Relaxed structures from a DFT study of interstitial O near the interface of amorphous Al2O3 on amorphous InGaZnO4

They can include metastable forms and reference structures, such as a clean host or a free molecule. Learned potentials proposed many of the starting structures, and made any amorphous part.

A periodic cell (Al52Ga20In20O159Zn20), relaxed in HSE06:
271
Lattice="11 0 0 0 11 0 0 0 25.6374" pbc="T T T"
O 7.563 9.409 0.204
O 0.283 9.856 0.227
Ga 8.323 3.688 0.289
In 2.596 3.889 0.492
Zn 6.892 0.168 0.628
O 5.641 7.134 0.585
Zn 3.585 0.457 0.698
Ga 5.766 5.27 1.014
O 8.994 5.278 1.039
In 9.401 9.022 1.021
O 5.877 3.155 1.145
In 3.566 7.441 1.111
O 1.386 7.643 1.125
In 10.949 6.084 1.154
O 3.911 5.245 1.455
O 3.056 2.153 1.622
O 9.09 2.649 1.621
Zn 10.99 2.849 1.609
O 3.324 9.708 1.603
O 0.394 0.92 1.716
Zn 1.444 9.576 1.839
O 5.7 0.212 2.242
O 0.918 4.433 2.181
O 8.808 10.502 2.437
Ga 5.837 2.021 2.529
O 9.598 7.502 2.515
O 6.426 5.517 2.783
Zn 8.438 5.742 2.901
Ga 10.344 0.268 3.053
O 4.242 7.554 3.12
Ga 2.833 1.98 3.416
Zn 8.809 2.837 3.536
Zn 4.653 4.703 3.5
O 0.374 9.699 3.488
In 4.272 9.769 3.478
O 7.228 1.815 3.705
O 0.959 6.699 3.701
O 4.613 2.666 3.814
Ga 1.234 4.856 3.981
Ga 10.66 7.969 3.96
O 2.937 0.318 4.117
In 7.368 10.735 4.074
O 9.403 4.524 4.212
Zn 2.761 7.132 4.289
O 6.072 9.181 4.252
O 1.648 2.979 4.364
In 5.97 7.101 4.402
O 10.13 1.422 4.469
O 3.076 5.201 4.524
Zn 1.573 10.221 5.013
O 7.901 6.826 5.113
O 2.91 8.849 5.112
O 6.663 3.775 5.291
Ga 5.604 2.236 5.419
O 5.66 4.81 5.415
O 8.719 10.045 5.517
Zn 0.163 2.916 5.669
O 6.358 0.653 5.815
O 10.591 8.113 5.757
O 0.823 4.913 5.918
In 8.48 4.969 6.01
In 2.815 4.088 6.336
O 4.987 7.023 6.264
In 9.725 0.568 6.437
O 4.13 2.368 6.557
In 8.622 8.212 6.6
Zn 0.31 6.58 6.744
O 0.769 10.777 6.711
O 9.671 2.688 6.958
In 3.742 8.403 6.979
Zn 2.712 0.997 7.14
O 1.489 2.575 7.197
O 4.06 10.468 7.337
Zn 5.591 5.545 7.431
O 9.457 6.322 7.448
O 7.39 4.524 7.746
O 1.69 7.777 7.652
In 6.345 10.838 7.677
O 7.088 8.864 7.888
Ga 0.772 9.388 7.944
O 3.963 4.536 8.006
O 8.403 0.503 8.091
In 8.05 2.628 8.465
Ga 4.407 2.784 8.549
O 6.064 1.929 8.608
O 10.094 9.123 8.683
In 0.229 3.088 8.805
Zn 8.499 5.558 9.036
O 4.151 8.415 9.089
O 3.313 1.257 9.155
Ga 3.847 10.307 9.236
O 5.901 6.165 9.332
O 1.926 9.854 9.375
O 10.916 1.161 9.537
O 9.4 3.82 9.604
Zn 2.239 7.692 9.636
In 6.252 8.197 9.684
O 5.674 10.456 9.787
In 9.332 10.944 9.93
O 1.671 3.933 10.007
Zn 1.607 0.591 10.163
Ga 9.967 7.944 10.174
O 8.319 7.086 10.257
O 4.536 3.471 10.377
Ga 4.69 5.329 10.415
O 0.486 6.994 10.43
Zn 6.111 1.299 10.546
O 8.065 1.512 10.569
O 3.204 6.468 10.787
Ga 2.872 3.041 11.168
O 9.725 9.426 11.321
In 1.229 5.378 11.595
O 2.163 1.457 11.742
In 9.168 2.849 11.705
O 3.364 9.396 11.889
Zn 7.535 6.285 11.988
Ga 4.211 7.555 12.013
O 5.875 8.527 11.958
O 5.432 5.972 12.067
O 5.253 1.25 12.249
O 10.913 3.756 12.168
O 8.106 4.522 12.399
Zn 4.979 10.368 12.438
O 2.857 4.288 12.489
O 10.145 1.171 12.831
Ga 0.967 1.315 13.123
Ga 9.782 8.949 13.109
O 8.284 7.772 13.215
O 0.533 8.285 13.444
Ga 2.266 9.137 13.369
Zn 4.341 4.916 13.464
O 3.249 7.371 13.539
Ga 5.935 2.058 13.714
O 0.623 5.605 13.67
O 7.786 2.207 13.812
Ga 6.678 8.454 13.776
Al 10.997 4.008 13.919
O 5.871 3.86 14.031
O 1.519 10.781 13.961
Al 7.757 4.075 14.07
O 6.234 10.202 14.087
O 1.03 2.655 14.347
O 9.482 9.942 14.6
Al 0.651 6.981 14.671
In 9.292 1.067 14.805
O 9.474 3.883 14.842
O 7.469 5.59 15.045
O 3.094 9.24 15.133
O 5.741 7.619 15.227
O 5.314 1.46 15.39
O 4.133 5.71 15.369
Al 3.642 7.518 15.35
O 10.197 7.234 15.613
Al 1.941 10.447 15.704
Al 6.179 10.94 15.691
Al 5.836 5.689 15.838
O 1.974 6.772 15.771
O 3.074 3.417 15.87
Al 1.391 2.546 16.117
Al 2.477 5.064 16.139
Al 8.637 6.488 16.076
Al 9.826 8.972 16.055
O 7.822 0.302 16.233
O 2.236 1.021 16.325
O 10.526 1.887 16.399
Al 4.595 2.764 16.438
O 0.7 4.274 16.382
O 8.191 8.248 16.375
O 0.452 9.667 16.4
Al 9.846 3.579 16.677
O 5.753 4.1 16.787
O 5.528 9.756 16.808
Al 6.51 8.221 16.94
O 8.08 2.792 17.226
O 8.922 5.132 17.206
O 3.965 7.679 17.303
O 6.658 6.395 17.364
Al 7.293 4.299 17.625
O 2.716 10.169 17.696
Al 7.91 1.144 17.785
O 4.296 1.926 17.945
O 2.59 5.228 17.901
Al 4.186 9.323 17.858
O 1.525 2.541 18.117
Al 0.97 9.573 18.112
Al 2.63 1.054 18.166
Al 2.751 6.892 18.359
O 10.284 3.48 18.528
Al 1.123 4.322 18.511
O 1.38 7.943 18.583
O 10.19 9.076 18.591
O 6.494 0.527 18.654
Al 10.895 1.793 18.737
O 6.734 8.488 18.72
O 9.336 0.805 18.764
O 0.858 0.186 18.875
O 0.095 5.746 18.858
Al 7.201 6.775 19.149
Al 9.454 5.033 19.22
O 7.458 4.726 19.33
Al 10.69 7.421 19.286
O 8.933 6.818 19.35
Al 5.123 1.494 19.479
O 4.55 9.341 19.639
Al 9.492 10.295 19.67
Al 6.384 9.957 19.798
O 3.346 0.869 19.895
O 3.472 6.752 19.965
O 1.845 4.254 20.308
O 5.956 6.375 20.358
O 0.444 1.885 20.51
O 5.997 2.784 20.453
O 7.999 10.16 20.508
Al 0.973 0.168 20.757
Al 6.157 4.604 20.777
Al 4.854 7.752 20.757
O 5.577 0.34 20.884
O 9.78 4.684 20.944
O 2.066 9.731 20.857
Al 3.751 10.451 20.948
Al 2.946 5.452 21.026
O 0.117 7.441 21.008
O 10.438 10.35 21.112
Al 1.322 3.014 21.455
O 6.208 8.772 21.456
O 4.37 4.543 21.611
Al 6.605 1.644 21.812
Al 0.076 5.747 21.808
Al 1.675 8.138 21.772
O 3.621 8.236 22.021
Al 7.606 9.596 22.13
O 8.272 2.311 22.241
O 1.846 6.258 22.15
O 7.2 4.82 22.287
Al 8.886 4.165 22.385
O 2.691 2.439 22.504
O 1.013 0.411 22.568
O 0.464 3.971 22.633
O 3.866 10.919 22.744
Al 4.147 3.353 22.906
Al 10.618 10.194 22.892
O 6.999 0.076 23.003
O 9.062 9.036 22.992
O 5.614 2.383 23.116
O 9.797 5.901 23.087
Al 2.477 0.835 23.319
O 0.774 8.804 23.281
O 5.045 6.407 23.567
Al 4.142 7.861 23.639
Al 6.593 5.723 23.684
Al 5.351 10.792 23.701
Al 9.286 7.42 23.754
Al 8.716 1.68 23.852
O 9.999 0.482 24.187
O 9.336 3.496 24.186
O 7.586 7.123 24.183
O 5.352 9.093 24.23
Al 0.123 3.891 24.321
O 4.078 3.473 24.677
O 2.838 7.957 24.786
O 2.173 0.493 24.98
Al 5.725 2.598 25
Al 1.054 8.335 25.011
O 6.714 4.576 25.076
O 5.194 0.774 25.183
O 7.517 1.915 25.158
O 1.034 5.08 25.228
O 10.273 7.614 25.22
Al 6.54 8.174 25.166
O 0.59 2.523 25.321
Al 0.458 0.693 25.492

A periodic cell (Al52Ga20In20O159Zn20), relaxed in HSE06:
271
Lattice="11 0 0 0 11 0 0 0 25.6374" pbc="T T T"
O 7.583 9.454 0.211
O 0.262 9.9 0.224
Ga 8.275 3.705 0.314
In 2.572 3.93 0.492
Zn 6.896 0.216 0.604
Zn 3.538 0.514 0.648
O 5.674 7.199 0.607
Ga 5.691 5.317 1.03
O 9.001 5.284 1.026
In 9.413 9.052 1.036
In 10.961 6.114 1.128
In 3.571 7.505 1.068
O 1.388 7.695 1.097
O 5.873 3.193 1.155
O 3.842 5.375 1.288
O 3.084 2.182 1.617
Zn 10.925 2.88 1.636
O 3.33 9.789 1.58
O 0.376 0.954 1.726
O 9.014 2.659 1.673
Zn 1.452 9.617 1.816
O 0.912 4.452 2.167
O 5.811 0.243 2.277
Ga 5.771 2.058 2.533
O 9.66 7.498 2.493
O 8.841 10.521 2.5
O 6.399 5.59 2.798
Zn 8.435 5.74 2.868
Ga 10.398 0.28 3.11
O 4.307 7.683 3.084
Ga 2.86 2.008 3.418
O 0.418 9.697 3.482
In 4.25 9.857 3.467
Zn 8.802 2.79 3.609
O 1.082 6.698 3.682
O 4.603 2.693 3.839
O 7.075 1.958 3.86
Zn 4.975 4.707 3.872
Ga 10.745 7.938 3.932
Ga 1.35 4.854 3.958
O 2.914 0.347 4.143
In 7.431 10.814 4.085
O 9.245 4.536 4.229
O 1.642 2.986 4.321
Zn 2.886 7.114 4.293
In 6.03 7.333 4.324
O 6.004 9.407 4.429
O 10.11 1.435 4.504
O 3.214 5.173 4.536
Zn 1.589 10.173 5.044
O 7.903 6.975 5.055
O 2.979 8.841 5.131
Ga 5.818 2.514 5.437
O 6.171 4.331 5.433
O 8.71 10.088 5.587
Zn 0.223 2.861 5.691
O 10.65 8.088 5.717
O 0.886 4.879 5.874
In 8.239 5.062 5.932
O 6.558 0.799 6.051
O 5.033 6.85 6.133
O 7.62 1.796 6.314
In 2.85 4.041 6.344
O 4.274 2.351 6.538
In 9.704 0.556 6.606
Zn 0.308 6.519 6.705
In 8.726 8.245 6.669
O 0.796 10.73 6.718
In 3.884 8.32 6.95
Zn 2.872 0.932 7.062
O 9.913 2.603 7.142
O 1.633 2.506 7.172
O 4.233 10.399 7.329
Zn 5.638 5.418 7.384
O 9.425 6.265 7.351
O 1.78 7.678 7.587
O 7.421 4.454 7.758
O 7.061 8.784 7.875
Ga 0.821 9.282 7.873
In 6.466 10.79 7.915
O 4.004 4.489 8.009
O 8.507 0.366 8.406
In 8.08 2.559 8.459
Ga 4.427 2.713 8.535
O 10.142 8.877 8.493
O 6.075 1.868 8.701
In 0.291 3.018 8.784
Zn 8.56 5.514 8.99
O 3.354 1.166 9.1
O 4.212 8.327 9.053
Ga 3.887 10.212 9.219
O 5.906 6.088 9.293
O 1.971 9.757 9.319
O 10.978 1.124 9.584
O 9.443 3.818 9.613
Zn 2.236 7.592 9.57
In 6.295 8.099 9.689
O 5.658 10.397 9.929
O 1.664 3.915 10.019
Zn 1.685 0.515 10.085
Ga 9.973 7.923 10.083
O 8.32 7.051 10.223
In 9.382 0.176 10.4
O 4.511 3.414 10.378
Ga 4.675 5.277 10.363
O 0.474 6.945 10.411
Zn 6.046 1.393 10.616
O 7.982 1.687 10.678
O 3.194 6.414 10.763
Ga 2.85 3.02 11.188
O 9.74 9.358 11.291
In 1.196 5.349 11.611
O 2.177 1.404 11.691
In 9.182 3.04 11.662
O 3.381 9.341 11.844
O 5.41 5.916 12.029
Zn 7.507 6.319 11.97
Ga 4.203 7.5 11.988
O 5.892 8.446 11.975
O 5.197 1.226 12.297
O 10.959 3.699 12.28
Zn 5.021 10.319 12.334
O 8.09 4.592 12.445
O 2.824 4.246 12.526
O 10.088 1.035 12.597
Ga 0.905 1.248 12.991
Ga 9.792 8.905 13.09
O 8.284 7.76 13.229
Ga 2.279 9.111 13.325
Zn 4.344 4.879 13.44
O 0.536 8.269 13.429
O 3.245 7.351 13.522
Ga 5.93 2.026 13.732
O 0.595 5.614 13.653
O 7.781 2.19 13.811
Ga 6.673 8.437 13.787
O 1.496 10.743 13.889
O 5.863 3.831 14.044
Al 0.058 4.002 14.078
Al 7.736 4.064 14.085
O 6.243 10.187 14.074
O 0.909 2.46 14.326
O 9.489 9.952 14.56
In 9.296 1.067 14.748
Al 0.641 6.981 14.661
O 9.427 3.834 14.846
O 7.448 5.579 15.063
O 3.076 9.228 15.112
O 5.723 7.602 15.232
Al 3.624 7.504 15.333
O 5.316 1.443 15.409
O 4.11 5.692 15.352
O 10.184 7.244 15.6
Al 1.907 10.438 15.633
Al 6.181 10.92 15.68
O 3.056 3.386 15.819
Al 5.809 5.687 15.837
O 1.961 6.768 15.763
Al 9.807 8.984 16.027
Al 1.381 2.506 16.068
O 0.665 4.253 16.053
Al 2.441 5.037 16.081
Al 8.627 6.492 16.06
O 7.826 0.301 16.216
O 2.218 0.987 16.308
O 10.495 1.868 16.445
Al 4.579 2.759 16.423
O 8.172 8.253 16.353
O 0.436 9.668 16.373
Al 9.793 3.565 16.659
O 5.723 4.103 16.795
O 5.517 9.743 16.798
Al 6.497 8.212 16.935
O 8.056 2.811 17.235
O 8.92 5.144 17.201
O 3.945 7.66 17.291
O 6.644 6.388 17.371
Al 7.268 4.326 17.622
O 2.707 10.16 17.706
Al 7.888 1.151 17.763
Al 4.168 9.307 17.84
O 4.266 1.934 17.935
O 2.502 5.199 17.853
O 1.514 2.575 18.05
Al 2.611 1.046 18.142
Al 0.964 9.579 18.083
Al 2.712 6.868 18.322
O 10.307 3.512 18.486
O 6.471 0.538 18.636
Al 10.87 1.79 18.643
Al 1.136 4.299 18.638
O 1.357 7.942 18.556
O 10.182 9.093 18.581
O 6.725 8.492 18.713
O 0.848 0.206 18.828
O 9.309 0.818 18.751
O 0.107 5.744 18.894
Al 7.193 6.782 19.148
Al 9.445 5.048 19.205
O 7.454 4.741 19.331
O 8.93 6.83 19.326
Al 10.682 7.437 19.276
Al 5.099 1.508 19.466
O 4.536 9.345 19.623
Al 9.47 10.309 19.652
Al 6.365 9.968 19.782
O 3.316 0.882 19.886
O 3.45 6.734 19.932
O 1.866 4.24 20.34
O 5.939 6.386 20.349
O 0.438 1.919 20.441
O 5.971 2.801 20.445
O 7.978 10.174 20.494
Al 0.959 0.2 20.712
Al 4.834 7.763 20.727
Al 6.143 4.621 20.782
O 2.043 9.752 20.841
O 5.553 0.353 20.869
O 9.761 4.701 20.933
Al 3.733 10.462 20.932
Al 2.941 5.472 21.046
O 0.093 7.471 21.003
O 10.424 10.384 21.085
O 6.188 8.784 21.442
Al 1.289 2.997 21.472
O 4.364 4.568 21.63
Al 6.588 1.662 21.799
Al 0.048 5.773 21.798
Al 1.649 8.167 21.761
O 3.602 8.243 21.992
O 1.816 6.277 22.14
Al 7.582 9.614 22.117
O 8.253 2.339 22.229
O 7.18 4.848 22.293
Al 8.866 4.192 22.381
O 0.987 0.471 22.522
O 2.679 2.456 22.498
O 0.424 3.97 22.63
O 3.845 10.929 22.738
Al 4.133 3.364 22.907
Al 10.598 10.239 22.864
O 6.983 0.103 22.984
O 9.046 9.069 22.974
O 5.598 2.39 23.112
O 9.778 5.93 23.076
Al 2.453 0.852 23.295
O 0.758 8.857 23.263
O 5.032 6.451 23.579
Al 4.144 7.914 23.618
Al 6.575 5.755 23.695
Al 9.277 7.455 23.743
Al 5.338 10.835 23.693
Al 8.699 1.72 23.843
O 9.982 0.521 24.169
O 9.299 3.527 24.186
O 7.58 7.156 24.177
O 5.365 9.134 24.216
Al 0.083 3.918 24.323
O 4.054 3.469 24.674
O 2.833 8.05 24.754
O 2.124 0.535 24.952
Al 5.704 2.638 25.003
Al 1.043 8.388 24.993
O 6.678 4.607 25.087
O 5.181 0.802 25.187
O 7.5 1.943 25.154
O 1.009 5.111 25.201
O 10.269 7.652 25.205
Al 6.553 8.22 25.165
O 0.533 2.561 25.347
Al 0.42 0.736 25.497

A periodic cell (Al52Ga20In20O159Zn20, charge -1, net moment 1 μB), relaxed in HSE06:
271
Lattice="11 0 0 0 11 0 0 0 25.6374" pbc="T T T"
O 7.559 9.453 0.189
O 0.256 9.893 0.194
Ga 8.279 3.727 0.305
In 2.551 3.915 0.479
Zn 6.91 0.224 0.638
O 5.654 7.178 0.601
Zn 3.547 0.521 0.671
Ga 5.659 5.29 1.026
O 8.956 5.316 1.04
In 9.392 9.06 1.015
O 5.825 3.209 1.141
In 3.538 7.487 1.064
O 1.359 7.694 1.103
In 10.933 6.11 1.15
O 3.81 5.365 1.251
O 3.061 2.185 1.633
O 9.055 2.682 1.63
Zn 10.963 2.871 1.634
O 3.309 9.792 1.582
O 0.366 0.938 1.697
Zn 1.431 9.634 1.807
O 0.908 4.461 2.172
O 5.769 0.279 2.267
O 8.783 10.563 2.416
Ga 5.744 2.095 2.542
O 9.631 7.521 2.483
O 6.353 5.557 2.796
Zn 8.405 5.779 2.898
Ga 10.341 0.278 3.059
O 4.202 7.642 3.067
Ga 2.859 2.014 3.443
O 0.377 9.71 3.465
In 4.2 9.837 3.483
Zn 8.825 2.833 3.567
O 1.015 6.681 3.702
O 7.112 2.02 3.774
O 4.59 2.677 3.875
Zn 4.949 4.644 3.909
Ga 10.71 7.961 3.921
Ga 1.325 4.843 3.982
In 7.311 10.849 4.025
O 2.874 0.344 4.151
O 9.274 4.565 4.225
O 6.014 9.283 4.219
O 1.598 2.981 4.304
Zn 2.817 7.105 4.292
In 5.952 7.248 4.261
O 10.115 1.459 4.436
O 3.19 5.168 4.557
O 7.853 6.911 4.975
O 2.904 8.843 5.115
Zn 1.533 10.212 5.063
O 6.147 4.35 5.448
O 8.649 10.084 5.447
Ga 5.944 2.463 5.508
O 6.145 0.578 5.743
Zn 0.3 2.874 5.742
O 10.576 8.104 5.706
O 0.919 4.909 5.929
In 8.216 5.021 5.919
O 4.98 6.879 6.123
O 7.689 2.081 6.284
In 9.6 0.632 6.399
In 2.896 4.118 6.424
In 8.609 8.239 6.511
O 4.33 2.463 6.625
Zn 0.258 6.552 6.705
O 0.65 10.743 6.69
In 3.796 8.329 6.936
Zn 2.967 1.022 7.058
O 10.004 2.611 7.149
O 1.704 2.526 7.202
O 9.38 6.333 7.343
O 4.109 10.417 7.297
Zn 5.651 5.471 7.367
O 1.685 7.753 7.611
In 6.418 10.854 7.66
O 7.411 4.513 7.773
O 7.042 8.826 7.772
Ga 0.773 9.381 7.918
O 4.033 4.579 8.107
O 8.461 0.384 8.179
In 8.091 2.579 8.387
Ga 4.488 2.758 8.595
O 6.115 1.863 8.713
O 10.131 9.078 8.719
In 0.307 2.989 8.818
Zn 8.574 5.528 8.994
O 4.171 8.359 9.023
O 3.401 1.194 9.173
Ga 3.891 10.257 9.188
O 5.926 6.178 9.275
O 1.964 9.812 9.344
O 9.407 3.773 9.6
Zn 2.231 7.667 9.585
In 6.293 8.184 9.624
O 10.995 1.151 9.731
O 5.72 10.361 9.772
O 1.709 3.906 10.004
In 9.409 10.908 9.982
Zn 1.718 0.533 10.191
O 8.337 7.053 10.239
Ga 9.986 7.911 10.186
Ga 4.672 5.331 10.296
O 4.557 3.467 10.403
O 0.498 6.946 10.424
Zn 6.191 1.199 10.582
O 8.116 1.424 10.648
O 3.204 6.461 10.755
Ga 2.904 3.03 11.187
O 9.756 9.37 11.358
In 9.207 2.848 11.642
In 1.247 5.358 11.591
O 2.225 1.442 11.779
Zn 7.523 6.24 11.946
O 3.367 9.373 11.877
O 5.436 5.946 11.997
Ga 4.225 7.527 11.984
O 5.881 8.504 11.976
O 10.945 3.735 12.161
O 5.276 1.209 12.257
O 8.137 4.497 12.408
Zn 4.985 10.333 12.441
O 2.851 4.278 12.509
O 10.162 1.177 12.867
Ga 0.985 1.309 13.12
Ga 9.786 8.903 13.135
O 8.29 7.723 13.23
Zn 4.375 4.913 13.409
Ga 2.277 9.113 13.36
O 3.274 7.351 13.525
O 0.548 8.262 13.463
Ga 5.942 2.039 13.715
O 0.62 5.586 13.678
Ga 6.683 8.424 13.766
O 7.782 2.188 13.873
Al -0.001 3.986 13.907
O 5.875 3.845 14.017
O 1.532 10.762 13.952
Al 7.771 4.045 14.07
O 6.251 10.174 14.094
O 1.031 2.643 14.363
O 9.483 9.912 14.617
Al 0.659 6.958 14.681
In 9.303 1.043 14.81
O 9.489 3.876 14.853
O 7.471 5.558 15.054
O 3.101 9.219 15.13
O 5.743 7.594 15.227
Al 3.656 7.497 15.336
O 5.313 1.437 15.393
O 4.137 5.688 15.358
O 10.209 7.217 15.629
Al 1.945 10.431 15.688
Al 6.19 10.921 15.687
Al 5.835 5.661 15.83
O 1.989 6.756 15.771
O 3.076 3.397 15.88
Al 1.395 2.535 16.127
Al 2.496 5.049 16.136
Al 8.646 6.467 16.062
Al 9.828 8.953 16.079
O 7.829 0.283 16.244
O 2.231 1.002 16.326
O 10.53 1.875 16.429
Al 4.595 2.739 16.437
O 0.709 4.265 16.412
O 8.19 8.217 16.38
O 0.461 9.653 16.396
Al 9.844 3.571 16.68
O 5.748 4.076 16.785
O 5.532 9.74 16.803
Al 6.504 8.196 16.932
O 8.075 2.786 17.233
O 8.918 5.124 17.211
O 3.969 7.668 17.301
O 6.64 6.37 17.369
Al 7.285 4.294 17.624
O 2.719 10.157 17.7
Al 7.902 1.138 17.784
O 4.289 1.907 17.945
O 2.598 5.221 17.902
Al 4.19 9.312 17.85
O 1.528 2.531 18.12
Al 0.976 9.568 18.105
Al 2.625 1.039 18.166
Al 2.749 6.887 18.351
O 10.279 3.476 18.53
Al 1.115 4.319 18.486
O 1.372 7.935 18.575
O 10.178 9.071 18.566
O 6.485 0.521 18.653
Al 10.886 1.784 18.708
O 6.727 8.477 18.714
O 9.326 0.797 18.761
O 0.086 5.743 18.844
O 0.851 0.179 18.863
Al 7.191 6.764 19.143
Al 9.448 5.029 19.213
O 7.448 4.72 19.332
O 8.924 6.813 19.343
Al 10.679 7.415 19.27
Al 5.11 1.483 19.481
O 4.546 9.337 19.632
Al 9.48 10.285 19.657
Al 6.375 9.949 19.791
O 3.336 0.855 19.898
O 3.46 6.757 19.965
O 1.822 4.266 20.301
O 5.941 6.372 20.35
O 5.976 2.783 20.449
O 0.426 1.885 20.492
O 7.989 10.155 20.501
Al 0.959 0.173 20.743
Al 6.138 4.605 20.776
Al 4.846 7.752 20.75
O 2.045 9.732 20.843
O 5.569 0.334 20.884
O 9.764 4.691 20.94
Al 2.926 5.457 21.021
O 0.101 7.444 20.992
Al 3.737 10.432 20.953
O 10.426 10.348 21.097
Al 1.29 3.023 21.44
O 6.201 8.769 21.45
O 4.351 4.547 21.605
Al 6.589 1.65 21.809
Al 0.06 5.756 21.802
Al 1.652 8.148 21.762
O 3.613 8.274 22.002
O 1.833 6.274 22.144
Al 7.585 9.61 22.129
O 8.249 2.333 22.235
O 7.172 4.84 22.288
Al 8.857 4.191 22.382
O 2.667 2.444 22.471
O 0.994 0.417 22.552
O 0.447 3.983 22.629
O 3.851 10.934 22.747
Al 4.122 3.35 22.891
Al 10.595 10.213 22.88
O 6.983 0.094 22.998
O 9.043 9.059 22.986
O 5.593 2.387 23.107
O 9.774 5.922 23.072
Al 2.455 0.852 23.301
O 0.744 8.816 23.261
O 5.018 6.443 23.549
Al 4.131 7.905 23.625
Al 6.56 5.748 23.688
Al 9.265 7.441 23.747
Al 5.337 10.827 23.711
Al 8.692 1.719 23.852
O 9.976 0.521 24.168
O 9.302 3.529 24.18
O 7.564 7.148 24.171
O 5.347 9.122 24.223
Al 0.084 3.923 24.316
O 4.033 3.457 24.655
O 2.814 8.03 24.754
O 2.138 0.54 24.961
Al 5.694 2.636 24.998
Al 1.024 8.366 24.996
O 6.668 4.598 25.071
O 5.18 0.804 25.192
O 7.493 1.952 25.159
O 0.981 5.122 25.208
O 10.248 7.642 25.208
Al 6.536 8.207 25.169
O 0.557 2.563 25.325
Al 0.425 0.732 25.48
